Crystal record: MgGeP2O8 (C2/m)

MgGeP2O8 was derived from MgSnP2O8 (C2/m; itself a constructed crystal) by replacing Sn by Ge.

We optimised the atoms and lattice with plane-wave r2SCAN in our DFT code, keeping the symmetry. We then ran the hybrid HSE06 (VASP) on the result.

Computing times, on virtual CPUs of a shared AMD EPYC server
Method | k-points | One run
r2SCAN (our DFT code) | 6×6×4 | 40 s on 1 CPU
r2SCAN+rVV10 (our DFT code) | 6×6×4 | 22 s on 1 CPU
MGGAC (VASP) | 6×6×4 | not given
B3PW91 (VASP) | 3×3×2 | not given
HSE06 (VASP) | 3×3×2 | not given
HSE06+BSE (VASP) | 6×6×4 | not given
One run is the wall time to compute the 12-atom cell from scratch, at fixed geometry with those k-points, plus any analysis of its bands, orbitals and charges, which differs between methods. The time of a method with +BSE in its name includes its semilocal bands and screening, but not the run whose gap it borrows.

The formation energy's elemental references include orthorhombic P. For the thermal conductivity, force constants were fitted to randomly displaced supercells, with k-meshes of their own, for the phonons' Boltzmann equation with three-phonon, four-phonon and isotope scattering. The crystal is perfect, ordered and at its 0 K volume, and conduction and scattering by electrons are left out. With r2SCAN or PBEsol, half of about 90 measured crystals came within a fifth and nine in ten within a factor of 2, not counting the softest and most anharmonic, for which no value is given. Heat that tunnels between modes is added, by Wigner's formula. A learned potential lacks long-range dipole forces, and is typically 10 to 25% from DFT.

data_MgGeP2O8
_symmetry_space_group_name_H-M 'C2/m'
_symmetry_Int_Tables_number 12
_cell_length_a 7.676
_cell_length_b 5.141
_cell_length_c 6.362
_cell_angle_alpha 90
_cell_angle_beta 91.1
_cell_angle_gamma 90
loop_
_atom_site_label
_atom_site_fract_x
_atom_site_fract_y
_atom_site_fract_z
O1 0.2528 0 0.0608
O2 0.235 0 0.4608
O3 0.4689 0.2478 0.2795
Mg1 0 0 0
P1 0.3489 0 0.2655
Ge1 0 0 0.5

At 0 K, r2SCAN finds no imaginary vibration at the zone centre.

Band gap (eV): r2SCAN gives 4.31, HSE06 gives 5.52
Formation energy (eV/atom): r2SCAN gives −2.381
Volume per atom (Å³): r2SCAN gives 10.46
Mean lattice thermal conductivity at 300 K (W/(m K)): r2SCAN gives 10.27

In r2SCAN the gap is indirect; the valence edge is mainly O p. Excitons were added by the Bethe-Salpeter equation (HSE06+BSE, in VASP), on r2SCAN bands moved rigidly to the gap of HSE06. In tests, such excitons' binding energies lay 10 to 90% above those of published calculations. The ions are held still. In a polar crystal their screening weakens the real binding, at times severalfold if it is well under 1 eV. The equation's k-mesh and limited bands can put its refractive index 5% off, or 10% near the absorption edge. HSE06's gap is often 1 to 3 eV too narrow in a wide-gap crystal, and about 1 eV in a thin film, which puts the excitons too low by as much, and an index up to 15% too high. In HSE06+BSE, the lowest direct exciton's binding energy is 0.93 eV and the mean refractive index at 589 nm is 1.74. The binding energy counts from the smallest direct gap, and that exciton is dark or weak.